Relaxed structures from a DFT study of interstitial H in amorphous Ga-Zn oxide (Ga:Zn = 1:5)

They can include metastable forms and reference structures, such as a clean host or a free molecule. Learned potentials proposed many of the starting structures, and made any amorphous part.

A periodic cell (Ga12HO78Zn60, charge -1), relaxed in HSE06:
151
Lattice="12.428 0 0 0 12.428 0 0 0 12.428" pbc="T T T"
Zn 2.931 1.674 0.065
O 5.77 7.731 0.136
Zn 4.707 9.449 0.065
O 3.156 3.613 0.361
O 0.094 8.111 0.446
Zn 5.886 5.686 0.524
O 9.779 3.491 0.641
O 6.249 3.618 0.637
O 0.633 11.557 0.626
Zn 2.679 11.472 0.72
Zn 6.601 12.147 0.738
Zn 7.497 7.874 0.965
O 8.705 11.742 1.055
Zn 8.022 2.766 1.162
Zn 9.439 5.416 1.242
Zn 1.883 4.742 1.336
O 12.407 4.97 1.377
Zn 0.183 9.824 1.365
Ga 9.237 10.056 1.377
O 7.693 6.036 1.593
O 2.495 0.777 1.736
O 2.245 6.935 1.684
O 3.843 10.128 1.692
Zn 4.645 3.574 1.859
Zn 11.197 3.572 2.001
Zn 0.238 6.886 2.012
Zn 0.6 0.515 2.082
O 10.847 10.002 2.178
O 5.115 5.403 2.401
O 8.015 9.159 2.396
Zn 2.758 8.739 2.512
O 6.327 12.321 2.632
O 12.132 2.147 2.811
Zn 8.328 0.156 2.854
O 8.091 2.13 2.96
Zn 3.468 6.116 3.056
O 1.069 9.485 3.14
O 2.422 4.429 3.218
O 10.021 4.689 3.17
Zn 4.95 11.011 3.16
Zn 6.82 5.587 3.391
Zn 3.291 1.051 3.503
O 4.654 2.522 3.496
O 11.717 7.096 3.604
Ga 11.128 10.888 3.743
Zn 6.32 1.625 3.832
O 0.1 12.1 3.807
Zn 0.944 3.28 3.901
O 3.649 7.794 3.965
O 9.745 12.08 4.027
Zn 11.057 1.155 4.141
Ga 7.669 8.994 4.127
O 3.532 11.751 4.229
Zn 8.863 3.424 4.253
Zn 1.771 11.016 4.269
Ga 11.028 5.645 4.429
O 6.958 7.287 4.409
O 6.123 9.981 4.463
Zn 3.508 3.572 4.713
Zn 0.089 8.474 4.729
O 2.148 2.037 4.819
O 7.32 4.392 4.879
Zn 5.284 8.194 4.879
O 12.307 4.405 5.123
O 11.238 9.913 5.27
O 6.936 0.824 5.447
O 10.069 2.245 5.391
Zn 2.706 8.085 5.662
O 8.628 8.969 5.68
Zn 6.68 11.409 5.719
O 1.863 9.826 5.813
O 10.021 6.1 5.857
Zn 8.327 6.92 5.87
O 1.047 7.238 5.983
Zn 8.679 1.088 6.282
O 3.046 4.527 6.279
Zn 1.274 5.295 6.333
Ga 9.79 10.211 6.375
Zn 11.464 3.187 6.469
Zn 1.943 1.431 6.596
O 4.393 7.875 6.58
Zn 7.012 4.339 6.771
O 8.618 11.576 6.932
O 7.176 6.375 7.309
O 5.854 10.774 7.324
O 1.087 12.235 7.274
Ga 1.842 10.609 7.412
Zn 5.138 6.377 7.469
O 0.54 2.492 7.666
O 7.807 2.658 7.664
Zn 10.705 5.992 7.705
H 11.235 7.834 7.743
Zn 0.435 7.594 7.821
O 3.529 1.486 7.898
Zn 3.661 3.634 7.875
O 10.551 4.072 7.894
O 5.377 4.534 7.95
Zn 4.906 9.217 7.904
Zn 4.541 12.186 7.967
O 0.402 5.648 8.094
O 10.553 10.186 8.081
O 10.225 1.245 8.23
Zn 12.184 0.818 8.305
O 3.436 10.567 8.385
Ga 9.421 2.882 8.59
Zn 7.334 11.032 8.598
O 1.119 9.378 8.718
Zn 6.547 1.806 8.808
Zn 9.885 11.923 8.911
O 9.362 6.692 9.016
Ga 7.406 7.201 9
O 5.467 7.699 9.035
Zn 0.439 3.983 9.068
Zn 9.805 8.561 9.103
O 5.958 0.074 9.303
O 7.867 9.039 9.274
Ga 11.982 10.116 9.343
Zn 2.512 1.7 9.518
O 2.576 3.715 9.555
O 11.96 11.881 9.738
Zn 5.937 4.711 9.876
O 5.723 2.85 10.141
Zn 2.755 9.839 10.102
O 8.567 11.538 10.211
O 9.092 3.429 10.316
O 7.235 5.991 10.427
O 11.148 8.98 10.425
Zn 9.117 5.45 10.537
O 11.942 3.701 10.759
Zn 4.878 7.326 10.821
Zn 5.018 11.978 10.924
O 1.698 1.235 11.085
Ga 2.991 4.578 11.136
Zn 7.816 9.896 11.077
O 4.604 5.433 11.195
O 3.275 8.393 11.251
Ga 10.473 2.861 11.43
O 3.382 11.097 11.389
Zn 0.084 0.228 11.473
O 1.592 5.684 11.555
Zn 9.065 0.222 11.744
O 10.764 1.103 11.737
Ga 6.007 2.284 11.812
Zn 12.134 5.261 11.852
O 6.214 10.664 11.926
O 10.31 6.094 12.012
Zn 10.764 7.994 11.978
Zn 1.903 7.485 12.2
O 4.791 1.002 12.263
O 7.533 1.341 12.272
O 8.971 8.897 12.375

A periodic cell (Ga12HO78Zn60, charge -1), relaxed in r2SCAN:
151
Lattice="12.428 0 0 0 12.428 0 0 0 12.428" pbc="T T T"
Zn 2.99 1.628 0.025
O 5.773 7.737 0.144
Zn 4.776 9.486 0.087
O 3.181 3.57 0.327
O 0.097 8.126 0.428
Zn 5.873 5.682 0.517
O 9.776 3.467 0.624
O 0.661 11.592 0.622
O 6.279 3.628 0.676
Zn 2.721 11.475 0.768
Zn 6.656 12.183 0.83
Zn 7.504 7.867 0.952
O 8.776 11.795 1.138
Zn 8.037 2.756 1.224
Zn 9.429 5.398 1.247
Zn 1.893 4.689 1.289
Zn 0.191 9.847 1.344
O 12.417 4.926 1.366
Ga 9.246 10.07 1.402
O 7.692 6.037 1.602
O 2.552 0.792 1.746
O 2.225 6.919 1.687
O 3.851 10.095 1.734
Zn 4.661 3.536 1.894
Zn 0.221 6.838 1.949
Zn 11.185 3.549 1.985
Zn 0.646 0.53 2.062
O 10.863 10.046 2.21
O 7.928 9.219 2.35
O 5.103 5.386 2.386
Zn 2.772 8.693 2.515
O 6.364 12.309 2.727
O 12.192 2.159 2.766
Zn 8.371 0.141 2.96
O 8.11 2.11 3.018
Zn 3.45 6.074 3.053
O 1.107 9.524 3.107
Zn 4.932 11.006 3.117
O 2.473 4.36 3.163
O 9.989 4.624 3.161
Zn 6.807 5.527 3.375
Zn 3.34 1.093 3.509
O 11.602 7.07 3.484
O 4.738 2.534 3.597
Ga 11.155 10.935 3.781
O 0.154 12.13 3.809
Zn 0.967 3.304 3.881
Zn 6.395 1.602 3.968
O 3.568 7.718 4.006
Zn 11.194 1.2 4.147
Ga 7.555 8.966 4.061
O 9.793 12.134 4.185
Zn 8.871 3.381 4.339
Zn 1.839 11.04 4.272
O 3.606 11.811 4.266
Ga 10.991 5.622 4.389
O 6.871 7.241 4.37
O 5.981 9.897 4.449
Zn 0.099 8.439 4.504
O 2.165 2.061 4.814
Zn 3.519 3.601 4.75
O 7.299 4.36 4.886
Zn 5.206 8.096 4.911
O 12.302 4.416 5.092
O 11.373 9.864 5.213
O 10.13 2.198 5.391
O 7.203 0.604 5.471
O 8.586 8.905 5.539
Zn 6.373 11.373 5.625
Zn 2.642 8.073 5.713
O 9.946 6.011 5.819
Zn 8.274 6.902 5.807
O 2.061 9.896 5.807
O 0.929 7.273 5.856
Zn 9.059 0.583 6.163
O 2.952 4.579 6.278
Zn 1.191 5.373 6.341
Zn 11.492 3.166 6.429
Ga 9.979 9.713 6.399
Zn 1.984 1.436 6.581
O 4.334 7.892 6.64
Zn 6.979 4.378 6.785
O 1.092 12.266 7.232
O 7.183 6.395 7.316
O 9.198 11.197 7.262
Ga 1.802 10.612 7.419
O 5.887 10.773 7.366
Zn 5.124 6.42 7.518
O 10.751 8.51 7.523
Zn 0.148 7.791 7.589
O 0.554 2.511 7.668
O 7.714 2.797 7.723
Zn 10.532 5.931 7.672
O 3.538 1.509 7.902
Zn 3.602 3.699 7.872
O 10.61 3.993 7.927
O 5.319 4.581 7.961
O 0.157 5.83 8.017
Zn 4.848 9.248 7.96
O 10.159 1.183 8.118
Zn 4.526 12.201 8.092
Zn 12.152 0.811 8.209
Ga 9.371 2.829 8.528
O 0.928 9.347 8.476
O 3.385 10.596 8.493
Zn 7.44 10.952 8.571
Zn 6.543 1.824 8.819
Zn 0.208 4.081 8.964
Ga 7.436 7.185 9.025
Zn 10.012 11.859 9.011
O 9.393 6.619 9.094
O 5.507 7.741 9.059
Zn 9.848 8.526 9.196
O 6.033 0.072 9.319
O 7.931 9.016 9.311
Zn 2.423 1.779 9.47
O 2.51 3.771 9.522
O 11.89 11.824 9.634
Zn 5.922 4.701 9.875
Ga 0.048 10.08 9.924
O 5.664 2.845 10.163
O 8.609 11.516 10.23
O 9.081 3.369 10.288
Zn 2.795 9.962 10.268
O 7.227 5.966 10.45
O 11.069 9.137 10.492
Zn 9.097 5.372 10.573
O 11.946 3.688 10.742
Zn 4.882 7.344 10.827
H 1.216 10.22 11.013
Zn 5.201 12.012 10.984
O 1.756 1.131 11.051
Ga 2.989 4.574 11.116
Zn 7.874 9.884 11.106
O 4.6 5.444 11.2
O 3.292 8.389 11.256
Zn 0.087 0.258 11.435
Ga 10.465 2.842 11.405
O 1.594 5.678 11.594
O 3.647 11.075 11.556
O 10.778 1.076 11.687
Zn 9.066 0.206 11.769
Ga 6.044 2.31 11.832
Zn 12.136 5.248 11.839
O 10.316 6.075 12.022
Zn 10.762 7.977 11.984
O 6.351 10.679 12.022
Zn 1.931 7.494 12.204
O 4.868 1.008 12.346
O 7.572 1.354 12.298
O 9.007 8.88 12.414

A periodic cell (Ga12HO78Zn60, charge -1), relaxed in HSE06:
151
Lattice="12.428 0 0 0 12.428 0 0 0 12.428" pbc="T T T"
Zn 2.986 1.637 0.023
O 5.781 7.743 0.143
Zn 4.774 9.491 0.088
O 3.182 3.578 0.329
O 0.096 8.13 0.429
Zn 5.877 5.687 0.525
O 9.779 3.466 0.619
O 0.658 11.588 0.622
O 6.282 3.623 0.688
Zn 2.72 11.473 0.764
Zn 6.664 12.182 0.829
Zn 7.506 7.87 0.958
O 8.78 11.789 1.142
Zn 8.041 2.751 1.223
Zn 9.434 5.398 1.245
Zn 1.9 4.704 1.289
O 12.421 4.925 1.364
Zn 0.183 9.848 1.356
Ga 9.245 10.069 1.409
O 7.699 6.039 1.6
O 2.551 0.791 1.739
O 2.228 6.918 1.684
O 3.847 10.091 1.733
Zn 4.666 3.539 1.904
Zn 0.223 6.838 1.943
Zn 11.189 3.548 1.978
Zn 0.651 0.527 2.062
O 10.857 10.05 2.216
O 5.106 5.388 2.389
O 7.943 9.212 2.36
Zn 2.771 8.692 2.521
O 6.363 12.302 2.723
O 12.191 2.16 2.764
Zn 8.37 0.143 2.959
O 8.108 2.108 3.018
Zn 3.453 6.08 3.045
O 1.106 9.515 3.111
Zn 4.928 11.002 3.119
O 2.473 4.367 3.165
O 9.997 4.622 3.158
Zn 6.811 5.535 3.377
Zn 3.33 1.092 3.509
O 11.613 7.056 3.486
O 4.735 2.526 3.6
Ga 11.156 10.933 3.783
O 0.15 12.123 3.801
Zn 0.967 3.307 3.878
Zn 6.391 1.588 3.958
O 3.574 7.719 4.005
Zn 11.19 1.194 4.132
Ga 7.558 8.962 4.064
O 9.797 12.131 4.177
Zn 8.871 3.38 4.336
Zn 1.833 11.033 4.282
O 3.598 11.809 4.255
Ga 10.992 5.617 4.386
O 6.872 7.246 4.371
O 5.993 9.898 4.444
Zn 0.089 8.432 4.509
Zn 3.504 3.59 4.748
O 2.154 2.057 4.815
O 7.309 4.37 4.89
Zn 5.207 8.106 4.907
O 12.299 4.415 5.091
O 11.364 9.863 5.208
O 10.14 2.192 5.385
O 7.205 0.591 5.46
O 8.591 8.906 5.535
Zn 6.378 11.361 5.638
Zn 2.65 8.084 5.708
O 9.946 6.013 5.808
Zn 8.272 6.905 5.809
O 2.061 9.9 5.82
O 0.942 7.28 5.863
Zn 9.059 0.578 6.148
O 2.946 4.571 6.279
Zn 1.189 5.379 6.338
Zn 11.49 3.165 6.428
Ga 9.979 9.711 6.398
Zn 1.983 1.437 6.59
O 4.341 7.893 6.635
Zn 6.982 4.374 6.79
O 1.085 12.26 7.223
O 7.186 6.399 7.32
O 9.201 11.19 7.26
Ga 1.797 10.613 7.427
O 5.887 10.77 7.372
Zn 5.138 6.432 7.527
O 10.757 8.517 7.519
Zn 0.154 7.794 7.591
O 0.548 2.506 7.682
O 7.715 2.792 7.729
Zn 10.527 5.927 7.659
O 3.532 1.509 7.902
Zn 3.606 3.711 7.874
O 10.602 3.989 7.921
O 5.323 4.587 7.959
O 0.146 5.832 8.012
Zn 4.839 9.246 7.957
O 10.158 1.183 8.113
Zn 4.517 12.197 8.102
Zn 12.145 0.798 8.199
Ga 9.37 2.823 8.523
O 0.932 9.349 8.485
O 3.378 10.594 8.493
Zn 7.442 10.942 8.57
Zn 6.536 1.828 8.83
Zn 0.163 4.083 8.952
Ga 7.436 7.185 9.027
Zn 10.005 11.866 9.01
O 9.387 6.613 9.081
O 5.509 7.744 9.063
Zn 9.846 8.511 9.185
O 6.023 0.073 9.315
O 7.932 9.012 9.316
Zn 2.408 1.811 9.468
O 2.539 3.782 9.533
O 11.883 11.813 9.631
Zn 5.916 4.708 9.876
Ga 0.034 10.073 9.921
O 5.694 2.854 10.181
O 8.607 11.52 10.231
O 9.094 3.367 10.279
Zn 2.789 9.964 10.273
O 7.231 5.969 10.443
O 11.067 9.12 10.48
Zn 9.099 5.373 10.565
O 11.937 3.693 10.74
Zn 4.88 7.345 10.832
O 1.755 1.135 11.047
H 1.196 10.226 11.02
Zn 5.206 12.014 10.993
Ga 2.997 4.581 11.125
Zn 7.882 9.889 11.109
O 4.604 5.448 11.208
O 3.293 8.393 11.259
Zn 0.092 0.251 11.43
Ga 10.464 2.841 11.403
O 1.598 5.676 11.596
O 3.646 11.077 11.553
O 10.779 1.08 11.678
Zn 9.07 0.206 11.776
Ga 6.046 2.312 11.845
Zn 12.139 5.241 11.843
O 10.317 6.076 12.019
Zn 10.763 7.98 11.984
O 6.353 10.681 12.024
Zn 1.927 7.492 12.198
O 4.867 1.016 12.339
O 7.571 1.352 12.303
O 9.01 8.889 12.422

A periodic cell (Ga12HO78Zn60, charge -1), relaxed in r2SCAN:
151
Lattice="12.428 0 0 0 12.428 0 0 0 12.428" pbc="T T T"
Zn 4.723 9.515 0.042
O 5.763 7.777 0.094
Zn 3.095 1.678 0.174
O 3.213 3.649 0.394
Zn 5.902 5.734 0.455
O 0.084 8.172 0.46
O 9.884 3.421 0.606
O 6.342 3.658 0.641
Zn 6.734 12.197 0.674
Zn 7.521 7.927 0.853
Zn 2.746 11.516 0.881
O 0.751 11.664 0.893
O 8.847 11.809 0.982
Zn 8.113 2.764 1.144
Zn 9.447 5.393 1.225
Ga 9.298 10.088 1.334
Zn 1.908 4.737 1.359
O 0.006 4.963 1.358
Zn 0.24 9.874 1.362
O 7.721 6.09 1.542
O 2.234 6.933 1.672
O 3.848 10.076 1.761
O 2.681 0.841 1.898
Zn 4.732 3.583 1.872
Zn 11.23 3.591 2.016
Zn 0.219 6.872 1.95
Zn 0.762 0.637 2.227
O 10.894 10.067 2.193
O 7.956 9.254 2.272
O 5.128 5.435 2.352
Zn 2.745 8.693 2.541
O 6.425 12.33 2.569
Zn 8.433 0.173 2.769
O 12.219 2.217 2.861
O 8.123 2.142 2.965
Zn 5.04 11.008 2.957
Zn 3.483 6.112 3.054
O 2.454 4.425 3.246
O 10.007 4.678 3.187
O 1.133 9.592 3.201
Zn 6.839 5.596 3.314
O 11.684 7.11 3.532
O 4.777 2.629 3.597
Zn 3.456 1.121 3.651
Ga 11.238 10.963 3.742
Zn 6.383 1.566 3.825
O 0.213 12.182 3.939
Zn 0.996 3.331 3.983
Ga 7.531 9.014 3.992
O 3.505 7.727 4.054
O 9.784 12.117 4.059
Zn 11.197 1.196 4.182
Zn 8.871 3.388 4.319
O 6.823 7.292 4.305
Zn 1.971 11.083 4.319
Ga 10.99 5.695 4.423
O 5.949 9.904 4.355
O 3.875 11.831 4.382
Zn 0.11 8.484 4.597
Zn 3.543 3.662 4.775
O 2.221 2.067 4.898
O 7.492 4.594 4.938
Zn 5.173 8.155 4.9
O 12.249 4.439 5.125
O 11.377 9.951 5.23
O 6.942 0.577 5.383
O 10.024 2.094 5.38
O 8.611 8.873 5.418
Zn 5.755 11.5 5.512
Zn 8.19 6.78 5.698
Zn 8.811 0.473 5.847
Zn 2.616 8.15 5.774
O 10.07 6.323 5.884
O 2.174 10.03 5.886
O 0.919 7.324 5.984
O 2.92 4.594 6.318
Zn 1.158 5.392 6.332
Ga 9.867 9.859 6.263
Zn 11.391 3.15 6.4
O 4.33 7.927 6.645
Zn 1.95 1.521 6.69
H 10.378 7.676 6.653
Zn 7.05 4.358 6.842
O 9.063 11.309 7.094
O 7.157 6.391 7.293
O 10.62 8.432 7.285
O 5.771 10.801 7.317
Zn 5.112 6.431 7.481
Ga 1.766 10.652 7.519
O 1.104 12.364 7.494
O 0.46 2.609 7.603
O 10.135 3.92 7.573
O 7.592 2.69 7.742
Zn 10.511 5.732 7.775
Zn 0.204 7.688 7.821
Zn 3.609 3.708 7.893
O 3.543 1.55 7.983
O 5.316 4.591 7.951
Zn 4.771 9.266 8.025
O 0.091 5.735 8.05
Zn 4.433 12.157 8.125
Zn 12.047 0.892 8.163
O 0.775 9.389 8.392
O 10.22 1.153 8.47
Zn 7.362 11.069 8.457
Ga 9.25 2.724 8.567
O 3.327 10.59 8.597
Zn 6.333 1.828 8.796
Zn 10.109 11.643 8.865
Zn 0.505 4.053 9.045
Ga 7.391 7.164 9.014
O 9.341 6.549 9.054
O 5.479 7.731 9.062
Zn 9.798 8.44 9.135
O 7.936 8.99 9.226
O 5.94 0.067 9.33
Ga 11.933 10.23 9.528
Zn 2.593 1.725 9.635
O 2.507 3.781 9.551
Zn 5.878 4.731 9.873
O 8.57 11.539 10.063
O 5.541 2.878 10.183
O 11.354 8.574 10.168
O 9.117 3.36 10.31
Zn 2.481 10.152 10.421
O 7.216 5.951 10.459
Zn 9.089 5.351 10.588
O 0.751 10.957 10.626
O 11.943 3.74 10.673
Zn 4.761 7.417 10.809
Zn 7.863 9.922 10.99
Zn 5.133 12.011 10.988
O 1.807 1.334 11.225
Ga 2.98 4.605 11.163
O 4.572 5.503 11.191
O 3.2 8.502 11.241
Ga 10.553 2.774 11.353
O 1.572 5.716 11.547
Zn 0.289 0.137 11.565
Zn 9.147 0.211 11.578
O 10.926 0.994 11.553
O 3.61 11.127 11.652
Ga 6.097 2.333 11.802
Zn 12.125 5.26 11.826
Zn 10.813 7.982 11.889
O 6.343 10.664 11.947
O 10.31 6.074 12.021
O 7.658 1.388 12.181
Zn 1.878 7.535 12.175
O 9.075 8.944 12.301
O 4.947 1.032 12.375

A periodic cell (Ga12HO78Zn60, charge -1), relaxed in HSE06:
151
Lattice="12.428 0 0 0 12.428 0 0 0 12.428" pbc="T T T"
Zn 4.72 9.52 0.044
O 5.767 7.78 0.094
Zn 3.091 1.686 0.176
O 3.213 3.656 0.392
Zn 5.9 5.741 0.468
O 0.085 8.174 0.464
O 9.884 3.425 0.602
O 6.342 3.654 0.653
Zn 6.736 12.197 0.68
Zn 7.52 7.927 0.864
Zn 2.745 11.51 0.876
O 0.749 11.654 0.886
O 8.846 11.804 0.988
Zn 8.116 2.76 1.143
Zn 9.454 5.4 1.227
Ga 9.293 10.086 1.341
Zn 1.912 4.75 1.356
O 0.009 4.961 1.359
Zn 0.227 9.874 1.378
O 7.726 6.09 1.546
O 2.236 6.931 1.671
O 3.847 10.074 1.761
O 2.675 0.834 1.891
Zn 4.734 3.588 1.882
Zn 0.22 6.87 1.947
Zn 11.23 3.59 2.01
Zn 0.761 0.626 2.221
O 10.883 10.073 2.199
O 7.965 9.248 2.286
O 5.13 5.436 2.359
Zn 2.749 8.69 2.545
O 6.421 12.323 2.573
Zn 8.427 0.172 2.77
O 12.218 2.213 2.852
O 8.125 2.14 2.964
Zn 3.483 6.114 3.049
Zn 5.031 11.003 2.97
O 2.457 4.427 3.244
O 10.014 4.678 3.186
O 1.134 9.581 3.2
Zn 6.842 5.601 3.318
O 11.687 7.101 3.531
Zn 3.448 1.116 3.645
O 4.775 2.617 3.597
Ga 11.229 10.962 3.746
Zn 6.385 1.561 3.821
O 0.205 12.172 3.927
Zn 0.995 3.329 3.973
O 3.518 7.727 4.05
Ga 7.535 9.007 3.998
O 9.784 12.118 4.056
Zn 11.191 1.192 4.162
Zn 8.873 3.387 4.316
O 6.829 7.292 4.312
Zn 1.962 11.074 4.327
Ga 10.993 5.692 4.42
O 5.96 9.902 4.357
O 3.864 11.827 4.378
Zn 0.103 8.479 4.596
Zn 3.529 3.645 4.77
O 2.21 2.061 4.892
O 7.486 4.583 4.939
Zn 5.178 8.158 4.9
O 12.249 4.438 5.119
O 11.363 9.945 5.224
O 6.951 0.579 5.379
O 10.039 2.095 5.374
O 8.611 8.873 5.422
Zn 5.786 11.492 5.515
Zn 8.19 6.787 5.711
Zn 8.819 0.476 5.842
Zn 2.627 8.154 5.765
O 10.07 6.321 5.875
O 2.157 10.021 5.891
O 0.934 7.321 5.975
O 2.915 4.58 6.316
Zn 1.158 5.39 6.326
Ga 9.865 9.855 6.266
Zn 11.392 3.158 6.403
H 10.38 7.677 6.647
O 4.337 7.924 6.641
Zn 1.947 1.52 6.691
Zn 7.046 4.353 6.844
O 9.055 11.302 7.084
O 7.162 6.39 7.303
O 10.622 8.426 7.276
O 5.766 10.804 7.319
Zn 5.127 6.442 7.497
Ga 1.755 10.647 7.519
O 1.092 12.352 7.465
O 0.461 2.605 7.609
O 10.146 3.92 7.584
O 7.596 2.693 7.757
Zn 10.509 5.733 7.766
Zn 0.217 7.688 7.801
Zn 3.609 3.717 7.894
O 3.534 1.551 7.982
O 5.314 4.595 7.954
O 0.092 5.738 8.045
Zn 4.763 9.266 8.016
Zn 4.425 12.154 8.131
Zn 12.051 0.891 8.157
O 0.78 9.38 8.397
O 10.219 1.155 8.452
Zn 7.36 11.06 8.457
Ga 9.257 2.724 8.565
O 3.318 10.588 8.585
Zn 6.337 1.832 8.814
Zn 10.087 11.652 8.86
Zn 0.5 4.06 9.045
O 9.343 6.551 9.049
Ga 7.394 7.167 9.019
O 5.481 7.737 9.066
Zn 9.801 8.434 9.125
O 7.936 8.988 9.233
O 5.927 0.069 9.326
Ga 11.937 10.234 9.519
Zn 2.584 1.753 9.634
O 2.511 3.796 9.557
Zn 5.874 4.735 9.876
O 8.56 11.542 10.071
O 5.56 2.883 10.199
O 11.333 8.604 10.182
O 9.131 3.359 10.304
O 7.222 5.952 10.449
Zn 2.486 10.159 10.418
Zn 9.092 5.353 10.581
O 0.758 10.976 10.595
O 11.943 3.741 10.675
Zn 4.76 7.416 10.813
Zn 7.869 9.925 10.997
Zn 5.144 12.012 10.999
O 1.81 1.338 11.225
Ga 2.982 4.611 11.168
O 4.57 5.505 11.192
O 3.199 8.504 11.246
Ga 10.555 2.776 11.352
O 10.923 0.999 11.548
Zn 0.295 0.136 11.563
Zn 9.146 0.212 11.586
O 1.573 5.714 11.551
O 3.612 11.13 11.647
Ga 6.096 2.335 11.817
Zn 12.125 5.251 11.832
Zn 10.812 7.986 11.893
O 10.312 6.078 12.021
O 6.344 10.666 11.954
O 7.653 1.387 12.188
Zn 1.873 7.532 12.17
O 9.07 8.947 12.314
O 4.944 1.038 12.374

A periodic cell (Ga12O78Zn60), relaxed in r2SCAN:
150
Lattice="12.428 0 0 0 12.428 0 0 0 12.428" pbc="T T T"
Zn 4.707 9.519 0.012
O 5.755 7.771 0.136
Zn 3.118 1.678 0.166
O 3.24 3.659 0.379
O 0.11 8.121 0.424
Zn 5.934 5.736 0.493
O 9.858 3.454 0.625
O 6.416 3.648 0.648
Zn 6.824 12.15 0.728
O 0.731 11.565 0.807
Zn 2.735 11.507 0.906
Zn 7.476 7.968 0.998
Zn 8.153 2.695 1.219
Zn 9.414 5.381 1.158
O 8.86 11.761 1.223
O 0.035 4.894 1.295
Zn 1.916 4.632 1.392
Zn 0.269 9.788 1.384
Ga 9.305 10.017 1.442
O 7.725 6.104 1.585
O 2.275 6.879 1.63
O 3.838 10.05 1.734
Zn 4.79 3.575 1.815
O 2.565 0.835 1.851
Zn 0.266 6.806 1.904
Zn 11.239 3.557 2.007
Zn 0.643 0.55 2.175
O 10.943 9.955 2.215
O 5.169 5.412 2.399
Zn 2.769 8.637 2.51
O 8.079 9.176 2.523
O 6.415 12.272 2.614
O 12.106 2.115 2.898
Zn 5.073 10.898 2.934
Zn 8.392 0.057 3.019
O 8.115 2.066 3.034
Zn 3.483 6.052 3.041
O 10.012 4.651 3.171
O 1.144 9.494 3.219
O 2.38 4.415 3.293
Zn 6.87 5.668 3.352
O 4.698 2.594 3.498
O 11.752 7.039 3.49
Zn 3.39 1.079 3.577
Zn 6.3 1.562 3.749
Ga 11.275 10.837 3.767
O 0.213 12.09 3.92
Zn 0.951 3.206 3.961
O 3.62 7.698 3.993
Zn 11.069 1.088 4.234
O 9.824 11.946 4.186
Zn 8.891 3.391 4.276
Ga 7.651 9.088 4.274
Zn 1.942 11.024 4.299
O 3.818 11.78 4.29
Ga 11.02 5.654 4.387
O 5.976 9.892 4.402
O 7.006 7.325 4.469
Zn 0.101 8.376 4.629
Zn 3.531 3.594 4.74
O 2.204 2 4.883
Zn 5.25 8.121 4.923
O 7.518 4.58 4.982
O 12.25 4.371 5.105
O 11.333 9.814 5.291
O 6.637 0.709 5.435
O 9.957 2.109 5.431
Zn 5.504 11.572 5.445
Zn 8.263 6.49 5.746
Zn 2.67 8.103 5.66
O 10.144 6.378 5.818
O 1.012 7.208 5.946
O 8.464 9.307 5.929
O 2.189 9.961 5.866
Zn 8.384 1.009 6.175
Zn 1.235 5.253 6.223
O 3.005 4.513 6.319
Zn 11.375 3.151 6.412
Ga 9.959 10.341 6.372
O 4.326 7.813 6.629
Zn 1.919 1.421 6.663
Zn 7.033 4.226 6.857
O 8.794 11.703 7.072
O 5.575 10.69 7.179
O 7.147 6.309 7.302
O 0.977 12.236 7.374
Zn 5.11 6.321 7.474
Zn 7.398 10.258 7.48
Ga 1.773 10.587 7.489
O 0.462 2.551 7.581
O 10.163 4.018 7.59
O 7.779 2.47 7.653
Zn 10.607 5.866 7.658
Zn 3.675 3.574 7.877
Zn 0.641 7.42 7.877
O 3.49 1.456 7.958
O 5.381 4.473 7.958
O 0.188 5.614 8.006
Zn 4.623 9.176 8.03
Zn 12.089 0.853 8.208
O 10.653 10.201 8.152
Zn 4.498 12.106 8.161
O 0.951 9.158 8.388
Ga 9.38 2.792 8.621
O 3.289 10.583 8.601
O 10.34 1.197 8.722
Zn 6.506 1.693 8.825
O 9.405 6.726 8.906
Ga 7.389 7.194 8.942
Zn 9.5 11.877 8.887
Zn 0.583 3.962 9.05
O 5.455 7.687 9.043
Zn 9.754 8.615 9.102
O 7.848 9.078 9.09
O 5.942 0.017 9.371
Ga 12.05 9.931 9.444
Zn 2.614 1.659 9.63
O 2.585 3.72 9.553
Zn 5.98 4.723 9.893
O 5.816 2.856 10.16
O 11.278 8.525 10.24
O 0.656 11.156 10.242
O 9.144 3.442 10.322
O 7.309 6.004 10.384
Zn 2.459 10.239 10.413
Zn 9.187 5.468 10.48
O 11.951 3.759 10.636
O 9.205 11.279 10.599
Zn 4.786 7.413 10.823
Zn 7.85 9.986 10.968
Zn 5.144 12.038 11.032
Ga 3.021 4.611 11.144
O 1.833 1.305 11.221
O 4.639 5.482 11.181
O 3.204 8.547 11.206
Ga 10.571 2.83 11.387
O 1.605 5.745 11.405
Zn 0.301 0.145 11.544
O 3.573 11.174 11.648
O 11.055 1.119 11.8
Ga 6.21 2.3 11.817
Zn 12.177 5.287 11.774
Zn 9.394 0.179 11.943
O 10.341 6.068 11.985
Zn 10.75 7.996 11.988
O 6.342 10.661 11.974
Zn 1.923 7.51 12.143
O 7.74 1.315 12.252
O 4.977 1.075 12.394
O 8.998 8.891 12.413
